Relaxed structures from a DFT study of the asymmetric 34.3° tilt grain boundary about [110], (-6 6 5)/(1 -1 -3) in CsCl-type NiAl

They can include metastable forms and reference structures, such as a clean host or a free molecule. Learned potentials proposed many of the starting structures, and made any amorphous part.

A form of the boundary (175 Al and 175 Ni atoms), relaxed in r2SCAN:
350
Lattice="4.05 0 -0.0003 2.025 20.0461 0.0127 0.0178 9.5674 51.4141" pbc="T T T"
Al 0 0 0
Ni 2.025 8.279 0.175
Al 4.05 16.518 0.249
Ni 4.051 4.775 0.483
Al 2.025 13.005 0.535
Ni 2.025 1.254 0.736
Al 4.05 9.508 0.884
Ni 2.024 17.767 0.99
Al 2.025 6.013 1.211
Ni 4.05 14.239 1.257
Al 4.05 2.497 1.476
Ni 2.025 10.736 1.591
Al 4.05 19.02 1.722
Ni 4.051 7.247 1.944
Al 2.025 15.493 1.98
Ni 2.025 3.741 2.219
Al 4.051 11.982 2.29
Ni 2.024 20.266 2.466
Al 2.026 8.486 2.648
Ni 4.05 16.746 2.708
Al 4.05 4.983 2.95
Ni 2.026 13.223 3.002
Al 2.025 1.465 3.199
Ni 4.051 9.731 3.363
Al 2.025 17.987 3.451
Ni 2.025 6.23 3.694
Al 4.051 14.471 3.714
Ni 4.05 2.705 3.948
Al 2.026 10.963 4.062
Ni 4.05 19.234 4.184
Al 4.05 7.473 4.423
Ni 2.026 15.713 4.436
Al 2.025 3.957 4.683
Ni 4.051 12.207 4.74
Al 2.025 20.477 4.923
Ni 2.025 8.718 5.117
Al 4.05 16.956 5.171
Ni 4.05 5.206 5.418
Al 2.026 13.434 5.469
Ni 2.025 1.678 5.663
Al 4.05 9.937 5.857
Ni 2.025 18.204 5.915
Al 2.025 6.456 6.177
Ni 4.051 14.661 6.161
Al 4.05 2.929 6.419
Ni 2.025 11.167 6.527
Al 4.05 19.446 6.651
Ni 4.05 7.691 6.923
Al 2.025 15.923 6.878
Ni 2.025 4.178 7.137
Al 4.05 12.393 7.179
Ni 2.026 20.687 7.37
Al 2.025 8.927 7.588
Ni 4.051 17.175 7.626
Al 4.05 5.419 7.887
Ni 2.025 13.634 7.953
Al 2.026 1.894 8.127
Ni 4.05 10.154 8.437
Al 2.026 18.41 8.408
Al 4.05 14.908 8.575
Ni 2.026 6.681 8.707
Ni 4.051 3.123 8.906
Al 2.025 11.401 9.023
Ni 4.051 19.667 9.108
Ni 2.026 16.087 9.303
Al 4.05 7.912 9.466
Ni 4.05 12.691 9.514
Al 2.026 4.369 9.589
Al 2.026 20.888 9.808
Ni 2.026 9.138 10.001
Al 4.051 17.412 10.068
Ni 4.051 5.6 10.299
Ni 2.026 2.115 10.625
Al 2.026 13.688 10.615
Ni 4.052 15.148 10.923
Al 4.051 10.678 10.953
Ni 2.026 18.656 11.012
Al 2.026 6.824 11.243
Al 4.051 3.361 11.464
Al 4.051 19.883 11.595
Al 2.027 16.293 11.656
Ni 4.051 12.984 11.924
Ni 2.026 4.457 11.978
Ni 2.026 21.093 12.144
Al 2.026 9.459 12.331
Ni 4.051 17.663 12.485
Ni 2.025 11.81 12.631
Ni 4.051 5.65 12.713
Al 4.052 22.199 13.103
Al 4.051 7.879 13.233
Ni 2.026 14.213 13.166
Al 4.051 15.384 13.405
Ni 4.051 10.296 13.491
Al 2.027 19.246 13.684
Ni 2.026 16.849 13.851
Al 2.027 5.963 13.981
Al 4.052 12.721 14.158
Ni 2.027 8.453 14.529
Ni 2.027 21.713 14.515
Al 4.051 4.101 14.627
Al 2.026 10.85 14.874
Al 4.051 17.594 14.94
Ni 4.052 20.04 15.206
Ni 4.052 6.523 15.283
Ni 2.027 13.189 15.5
Al 2.027 15.592 15.749
Al 4.052 22.427 15.743
Al 4.052 9.036 15.766
Ni 2.026 18.163 16.123
Ni 2.027 4.789 16.185
Ni 4.052 11.457 16.217
Al 2.027 7.195 16.608
Al 2.027 20.559 16.585
Al 4.052 13.898 16.674
Ni 2.027 23.034 16.932
Ni 2.026 9.638 17.05
Ni 4.052 16.332 17.101
Al 4.052 18.785 17.429
Al 4.052 5.381 17.454
Al 2.027 12.036 17.561
Ni 4.053 7.787 17.903
Ni 2.028 14.498 17.948
Ni 4.051 21.199 17.899
Al 2.027 3.569 18.317
Al 2.028 16.943 18.327
Al 4.052 10.224 18.376
Ni 2.028 19.362 18.724
Ni 2.028 5.991 18.778
Ni 4.053 12.663 18.831
Al 2.029 8.418 19.215
Al 4.054 15.103 19.24
Al 2.028 21.805 19.168
Ni 4.053 4.183 19.609
Ni 4.054 17.546 19.611
Ni 2.028 10.835 19.687
Al 4.054 19.977 20.042
Al 4.054 6.607 20.079
Al 2.029 13.282 20.112
Ni 4.054 9.031 20.538
Ni 2.03 15.721 20.501
Ni 4.054 22.409 20.479
Al 2.029 4.785 20.932
Al 2.03 18.159 20.916
Al 4.054 11.458 20.979
Ni 2.03 20.589 21.345
Ni 2.03 7.213 21.377
Ni 4.055 13.894 21.407
Al 2.03 9.638 21.838
Al 4.055 16.336 21.798
Al 2.03 23.018 21.783
Ni 4.055 5.402 22.243
Ni 4.055 18.769 22.21
Ni 2.03 12.074 22.275
Al 4.056 21.199 22.646
Al 4.056 7.825 22.691
Al 2.03 14.516 22.683
Ni 4.056 10.26 23.143
Ni 2.031 16.95 23.09
Ni 4.056 23.626 23.088
Al 2.031 6.008 23.543
Al 2.031 19.381 23.513
Al 4.056 12.69 23.564
Ni 2.031 8.434 23.993
Ni 4.056 15.126 23.975
Ni 2.032 21.812 23.954
Al 2.032 10.865 24.434
Al 4.056 17.561 24.384
Al 2.031 24.238 24.396
Ni 4.057 19.995 24.816
Ni 4.056 6.616 24.855
Ni 2.031 13.3 24.854
Al 4.057 9.044 25.295
Al 2.032 15.737 25.263
Al 4.057 22.421 25.253
Ni 2.032 4.8 25.704
Ni 4.058 11.474 25.724
Ni 2.032 18.172 25.684
Al 4.057 13.909 26.145
Al 2.032 20.603 26.113
Al 2.032 7.226 26.155
Ni 2.033 9.652 26.592
Ni 4.058 16.346 26.554
Ni 2.033 23.03 26.553
Al 4.058 5.409 27.012
Al 2.033 12.085 27.024
Al 4.057 18.782 26.974
Ni 2.033 14.521 27.433
Ni 4.058 21.212 27.415
Ni 4.058 7.835 27.454
Al 2.033 16.956 27.844
Al 4.058 10.265 27.895
Al 4.059 23.639 27.865
Ni 2.034 6.02 28.32
Ni 4.058 12.696 28.318
Ni 2.033 19.387 28.265
Al 4.059 15.131 28.725
Al 2.034 21.822 28.717
Al 2.034 8.448 28.762
Ni 4.059 17.573 29.133
Ni 2.034 10.878 29.198
Ni 2.034 24.244 29.165
Al 4.059 6.628 29.625
Al 2.034 13.31 29.61
Al 4.059 20.008 29.57
Ni 2.035 15.753 30.001
Ni 4.059 22.434 30.031
Ni 4.06 9.058 30.063
Al 2.035 18.188 30.429
Al 4.06 11.488 30.492
Al 4.06 24.861 30.476
Ni 2.035 7.238 30.929
Ni 4.06 13.925 30.907
Ni 2.035 20.615 30.87
Al 4.061 16.365 31.296
Al 2.035 23.04 31.329
Al 2.035 9.669 31.366
Ni 4.061 18.811 31.721
Ni 2.035 12.1 31.797
Ni 2.037 25.464 31.799
Al 4.061 7.841 32.24
Al 2.036 14.543 32.168
Al 4.061 21.228 32.193
Ni 2.037 16.984 32.577
Ni 4.061 23.656 32.63
Ni 4.061 10.285 32.684
Al 2.037 19.423 33.032
Al 4.061 12.704 33.081
Al 4.062 26.078 33.091
Ni 2.038 8.447 33.509
Ni 4.062 15.148 33.46
Ni 2.036 21.859 33.505
Al 4.062 17.61 33.847
Al 2.037 10.862 33.979
Al 2.037 24.265 33.954
Ni 2.037 13.315 34.307
Ni 4.063 20.008 34.358
Ni 4.062 6.612 34.476
Al 2.037 15.748 34.734
Al 4.062 9.087 34.823
Al 4.062 22.451 34.8
Ni 2.038 18.189 35.191
Ni 4.063 24.858 35.223
Ni 4.063 11.483 35.285
Al 2.038 20.611 35.642
Al 2.037 7.219 35.665
Al 4.063 14.054 35.659
Ni 4.063 16.457 35.908
Ni 2.037 23.123 36.125
Ni 2.038 9.606 36.202
Al 2.038 12.052 36.468
Al 4.063 18.797 36.534
Al 2.038 25.546 36.781
Ni 4.062 7.933 36.893
Ni 4.062 21.193 36.879
Al 2.038 16.925 37.25
Al 4.063 23.683 37.427
Ni 4.063 12.798 37.557
Al 4.062 10.401 37.724
Ni 2.039 19.351 37.917
Al 2.038 14.262 38.003
Ni 4.063 15.433 38.242
Al 2.038 21.767 38.175
Al 2.038 7.448 38.305
Ni 2.038 23.996 38.695
Ni 4.064 17.837 38.777
Ni 2.038 11.984 38.923
Al 4.063 20.187 39.077
Ni 4.063 8.554 39.264
Ni 4.064 25.189 39.43
Ni 2.039 16.663 39.484
Al 2.038 9.764 39.813
Al 4.063 13.354 39.752
Al 2.039 26.286 39.944
Al 4.063 22.822 40.165
Ni 4.063 10.99 40.396
Ni 2.038 14.498 40.485
Al 2.039 18.969 40.455
Al 4.063 15.959 40.793
Ni 4.063 27.531 40.783
Ni 2.039 24.047 41.109
Al 2.038 12.235 41.34
Ni 4.064 20.508 41.407
Al 4.063 8.759 41.6
Al 4.064 25.277 41.819
Ni 2.039 16.955 41.894
Al 2.039 21.735 41.942
Ni 4.063 13.56 42.105
Ni 2.039 9.979 42.3
Al 4.064 18.245 42.385
Ni 2.038 26.523 42.502
Ni 4.064 22.966 42.701
Al 2.039 14.739 42.833
Al 4.064 11.236 43
Ni 2.039 19.492 42.971
Al 4.064 27.752 43.281
Ni 4.064 16.013 43.455
Al 2.039 24.228 43.521
Ni 2.038 12.471 43.782
Al 4.064 20.719 43.82
Ni 4.064 8.959 44.038
Al 2.039 17.254 44.229
Ni 4.064 25.468 44.271
Al 4.064 13.724 44.53
Ni 2.039 21.956 44.485
Al 2.039 10.201 44.757
Ni 4.064 18.479 44.881
Al 2.039 26.718 44.989
Ni 2.039 14.985 45.247
Al 4.064 23.191 45.231
Ni 4.064 11.442 45.493
Al 2.039 19.709 45.551
Ni 4.064 27.969 45.745
Al 4.064 16.213 45.939
Ni 2.039 24.44 45.99
Al 2.039 12.69 46.237
Ni 4.064 20.928 46.291
Al 4.064 9.169 46.485
Ni 2.039 17.44 46.668
Al 4.065 25.689 46.725
Ni 4.063 13.933 46.972
Al 2.039 22.174 46.985
Ni 2.04 10.412 47.224
Al 4.064 18.684 47.346
Ni 2.04 26.941 47.46
Al 2.039 15.176 47.694
Ni 4.064 23.417 47.714
Al 4.064 11.66 47.957
Ni 2.039 19.916 48.045
Al 4.064 28.182 48.209
Ni 4.063 16.424 48.406
Al 2.039 24.663 48.458
Ni 2.039 12.901 48.7
Al 4.064 21.16 48.76
Ni 4.065 9.381 48.942
Al 2.039 17.665 49.118
Ni 4.064 25.905 49.189
Al 4.064 14.154 49.428
Ni 2.039 22.399 49.464
Al 2.04 10.626 49.686
Ni 4.064 18.91 49.817
Al 2.039 27.15 49.932
Ni 2.039 15.407 50.151
Al 4.064 23.634 50.197
Ni 4.065 11.88 50.418
Al 2.039 20.139 50.524
Ni 4.064 28.392 50.672
Al 4.064 16.641 50.873
Ni 2.039 24.872 50.925
Al 2.04 13.129 51.159
Ni 4.064 21.367 51.233

A form of the boundary (165 Al and 165 Ni atoms), relaxed in r2SCAN:
330
Lattice="4.05 0 -0.0004 2.025 20.0461 0.0093 0.0158 -0.8373 48.4457" pbc="T T T"
Ni 3.038 10.023 0
Al 5.062 18.281 0.108
Ni 1.013 6.534 0.364
Al 3.037 14.754 0.355
Ni 3.037 3.012 0.646
Al 5.062 11.255 0.7
Ni 3.037 19.524 0.863
Al 3.037 7.77 1.077
Ni 5.062 15.994 1.081
Al 1.012 4.264 1.378
Ni 3.037 12.484 1.393
Al 3.037 0.732 1.604
Ni 1.013 9.007 1.78
Al 3.037 17.245 1.819
Ni 3.037 5.51 2.111
Al 5.062 13.723 2.1
Ni 1.012 1.988 2.361
Al 3.037 10.234 2.478
Ni 5.062 18.495 2.578
Al 1.012 6.75 2.834
Ni 3.037 14.958 2.809
Al 3.037 3.239 3.109
Ni 5.062 11.464 3.183
Al 3.037 19.756 3.327
Al 5.062 16.213 3.527
Ni 3.037 7.992 3.565
Ni 1.012 4.485 3.849
Al 3.037 12.699 3.852
Ni 3.037 0.966 4.064
Al 1.012 9.219 4.266
Ni 3.037 17.477 4.272
Al 3.037 5.725 4.579
Ni 5.062 13.932 4.553
Al 1.012 2.207 4.831
Ni 3.037 10.461 4.962
Al 5.062 18.728 5.042
Ni 1.012 6.965 5.321
Al 3.037 15.185 5.251
Ni 3.038 3.455 5.587
Al 5.062 11.679 5.678
Ni 1.013 -0.077 5.799
Ni 5.062 16.427 5.944
Al 3.037 8.208 6.051
Al 1.012 4.693 6.328
Ni 3.037 12.92 6.276
Al 3.038 1.169 6.527
Al 3.037 17.685 6.716
Ni 1.012 9.446 6.757
Ni 3.037 5.937 7.041
Al 5.062 14.136 7.014
Ni 1.013 2.408 7.305
Al 3.036 10.674 7.448
Ni 5.063 18.938 7.54
Ni 3.038 15.371 7.67
Al 1.012 7.197 7.804
Al 3.037 3.677 8.083
Ni 5.062 11.894 8.225
Al 1.013 0.142 8.296
Al 5.062 16.613 8.328
Ni 3.037 8.444 8.573
Al 3.037 13.136 8.689
Ni 1.013 4.931 8.8
Ni 3.038 1.363 8.954
Ni 3.038 17.899 9.154
Al 1.012 9.677 9.267
Al 3.038 6.173 9.492
Ni 5.062 14.334 9.516
Al 1.013 2.659 9.755
Ni 3.037 10.957 9.909
Al 5.063 19.159 10.036
Al 3.037 15.612 10.13
Ni 1.013 7.446 10.331
Ni 5.062 16.808 10.603
Ni 3.038 3.967 10.67
Ni 1.013 0.34 10.852
Al 5.061 12.097 10.883
Ni 3.036 13.432 10.991
Al 3.037 8.724 11.141
Al 3.038 1.69 11.305
Al 1.013 5.13 11.313
Al 3.038 17.928 11.551
Ni 5.062 9.792 11.724
Ni 3.037 6.378 11.841
Al 5.063 14.825 12.025
Ni 1.013 2.86 12.198
Ni 3.038 11.085 12.394
Al 1.013 7.463 12.816
Ni 5.063 17.365 12.891
Al 5.061 19.737 12.942
Al 3.039 13.281 13.235
Al 3.038 4.539 13.396
Ni 3.038 15.695 13.382
Ni 3.037 2.096 13.57
Al 5.063 11.353 13.743
Al 3.038 18.055 14.103
Ni 3.038 7.037 14.235
Ni 1.012 0.49 14.259
Al 3.038 9.484 14.31
Ni 5.063 13.913 14.395
Al 1.013 2.918 14.641
Ni 1.013 5.374 14.941
Al 5.063 16.231 14.892
Ni 3.038 11.862 15.104
Ni 5.063 18.72 15.21
Al 1.013 7.784 15.465
Al 3.038 1.065 15.644
Al 3.038 14.441 15.668
Ni 3.038 3.577 15.836
Ni 5.063 10.187 15.951
Ni 3.038 16.86 16.195
Al 3.038 5.942 16.34
Al 5.064 12.587 16.434
Al 3.038 19.34 16.502
Ni 3.038 8.402 16.663
Ni 1.013 1.741 16.877
Ni 5.063 15.017 16.974
Al 1.013 4.168 17.182
Al 3.039 10.781 17.269
Al 5.064 17.488 17.404
Ni 1.013 6.581 17.653
Ni 3.038 -0.125 17.771
Ni 3.039 13.195 17.774
Al 3.039 2.346 18.121
Al 1.014 8.988 18.088
Al 3.039 15.632 18.276
Ni 3.039 4.766 18.5
Ni 5.064 11.402 18.602
Ni 3.04 18.102 18.675
Al 3.039 7.196 18.934
Al 1.014 0.504 19.042
Al 5.065 13.819 19.096
Ni 1.014 2.948 19.399
Ni 3.039 9.6 19.424
Ni 5.066 16.257 19.542
Al 1.015 5.373 19.813
Al 3.04 12.015 19.924
Al 5.065 18.714 19.946
Ni 3.04 1.118 20.315
Ni 1.016 7.799 20.259
Ni 3.041 14.441 20.421
Al 3.04 3.555 20.698
Al 5.066 10.206 20.751
Al 3.041 16.883 20.827
Ni 3.041 5.987 21.117
Ni 5.066 12.622 21.235
Ni 3.041 19.328 21.22
Al 1.016 1.728 21.593
Al 3.041 8.403 21.585
Al 5.067 15.057 21.697
Ni 1.016 4.163 21.988
Ni 3.042 10.825 22.08
Ni 5.067 17.493 22.112
Al 1.017 6.589 22.428
Al 3.042 -0.104 22.493
Al 3.042 13.24 22.554
Ni 3.042 2.336 22.882
Ni 1.017 9.013 22.904
Ni 3.042 15.674 22.997
Al 3.042 4.773 23.287
Al 5.067 11.429 23.393
Al 3.042 18.113 23.39
Ni 3.042 7.195 23.741
Ni 1.018 0.506 23.773
Ni 5.067 13.852 23.854
Al 1.018 2.949 24.163
Al 3.043 9.616 24.223
Al 5.068 16.283 24.283
Ni 1.018 5.379 24.592
Ni 3.043 12.037 24.705
Ni 5.068 18.725 24.673
Al 3.043 1.119 25.056
Al 1.018 7.803 25.053
Al 3.044 14.459 25.159
Ni 3.043 3.558 25.449
Ni 5.069 10.219 25.542
Ni 3.044 16.895 25.564
Al 3.044 5.992 25.893
Al 5.069 12.643 26.018
Al 3.044 19.336 25.953
Ni 1.018 1.738 26.335
Ni 3.043 8.407 26.366
Ni 5.069 15.069 26.458
Al 1.019 4.175 26.749
Al 3.044 10.829 26.861
Al 5.069 17.504 26.853
Ni 3.044 -0.096 27.226
Ni 1.02 6.61 27.211
Ni 3.044 13.245 27.33
Al 3.044 2.349 27.619
Al 1.02 9.026 27.695
Al 3.045 15.677 27.748
Ni 3.045 4.791 28.025
Ni 3.045 18.114 28.131
Ni 5.07 11.433 28.188
Al 1.02 0.518 28.5
Al 3.045 7.216 28.522
Al 5.07 13.859 28.633
Ni 1.02 2.974 28.904
Ni 3.046 9.632 29.022
Ni 5.071 16.283 29.047
Al 1.02 5.413 29.35
Al 5.071 18.728 29.404
Al 3.046 12.035 29.512
Ni 3.046 1.13 29.771
Ni 1.021 7.83 29.844
Ni 3.047 14.466 29.946
Al 3.046 3.6 30.171
Al 3.047 16.886 30.325
Al 5.072 10.244 30.358
Ni 3.046 6.037 30.672
Ni 3.047 19.357 30.676
Ni 5.072 12.651 30.793
Al 1.022 1.743 31.042
Al 3.047 8.451 31.177
Al 5.072 15.064 31.264
Ni 1.022 4.215 31.472
Ni 5.073 17.491 31.569
Ni 3.047 10.83 31.783
Al 3.048 -0.108 31.944
Al 1.022 6.644 32.012
Al 3.047 13.289 32.106
Ni 3.047 2.372 32.251
Ni 1.022 9.045 32.495
Ni 3.048 15.655 32.61
Al 3.047 4.791 32.778
Al 3.048 18.166 32.803
Al 5.072 11.448 32.981
Ni 1.023 0.511 33.236
Ni 3.047 7.37 33.342
Ni 5.073 13.858 33.505
Al 1.022 3.001 33.554
Al 5.073 16.314 33.805
Ni 1.022 5.319 34.051
Al 3.047 9.748 34.136
Ni 3.047 12.195 34.211
Ni 5.073 18.742 34.187
Al 3.048 1.177 34.343
Al 1.022 7.879 34.703
Ni 3.048 17.136 34.876
Ni 3.048 3.537 35.064
Al 3.047 14.693 35.05
Al 3.047 5.951 35.211
Al 1.025 -0.505 35.504
Ni 1.023 1.867 35.555
Al 5.072 11.769 35.63
Ni 3.047 8.147 36.052
Ni 5.073 16.372 36.248
Al 1.022 4.407 36.421
Ni 3.048 12.854 36.605
Ni 5.073 9.44 36.722
Al 3.048 1.304 36.895
Al 5.073 14.102 37.133
Al 3.047 17.542 37.141
Al 3.048 10.508 37.305
Ni 3.049 5.8 37.455
Al 1.024 7.135 37.563
Ni 5.072 18.891 37.595
Ni 1.023 2.423 37.843
Ni 3.048 15.265 37.776
Ni 5.073 11.786 38.115
Al 3.048 3.62 38.316
Al 1.023 0.073 38.41
Ni 3.049 8.274 38.537
Al 5.073 16.573 38.691
Ni 1.023 4.898 38.93
Al 3.048 13.059 38.954
Al 5.074 9.555 39.179
Ni 3.047 1.333 39.292
Ni 3.048 17.868 39.492
Ni 5.072 14.3 39.646
Al 3.049 6.096 39.757
Ni 3.048 10.788 39.873
Al 1.023 2.619 40.118
Ni 1.024 7.338 40.221
Al 5.073 19.09 40.15
Al 3.048 15.555 40.363
Al 5.074 12.035 40.642
Ni 3.048 3.861 40.776
Ni 1.023 0.294 40.906
Al 3.049 8.558 40.998
Ni 5.073 16.824 41.141
Al 1.023 5.095 41.432
Ni 3.048 13.295 41.405
Al 3.048 1.547 41.73
Ni 5.073 9.786 41.689
Al 3.048 18.062 41.919
Al 5.073 14.539 42.118
Ni 3.048 6.312 42.17
Al 3.049 11.023 42.395
Ni 1.023 2.805 42.502
Ni 3.048 -0.738 42.638
Al 1.023 7.553 42.768
Ni 3.048 15.777 42.859
Ni 5.074 12.267 43.125
Al 3.048 4.047 43.195
Al 1.023 0.504 43.404
Ni 3.048 8.771 43.484
Al 5.073 17.025 43.615
Ni 1.023 5.299 43.893
Al 3.048 13.506 43.867
Ni 3.049 1.755 44.174
Al 5.073 10.013 44.18
Ni 3.048 18.266 44.382
Al 3.048 6.532 44.595
Ni 5.073 14.747 44.597
Al 1.023 3.019 44.919
Ni 3.048 11.24 44.881
Al 3.048 -0.525 45.12
Ni 1.023 7.768 45.263
Al 3.048 15.993 45.337
Ni 3.048 4.274 45.637
Al 5.074 12.481 45.612
Ni 1.023 0.737 45.868
Al 3.048 8.998 45.968
Ni 5.073 17.244 46.085
Al 1.023 5.508 46.346
Ni 3.048 13.722 46.335
Al 3.048 1.986 46.627
Ni 5.073 10.224 46.666
Al 3.048 18.5 46.843
Ni 3.048 6.748 47.054
Al 5.073 14.968 47.068
Ni 1.023 3.238 47.365
Al 3.048 11.462 47.369
Ni 3.048 -0.292 47.583
Al 1.023 7.977 47.746
Ni 3.048 16.22 47.8
Al 3.048 4.477 48.091
Ni 5.073 12.698 48.082
Al 1.023 0.951 48.338
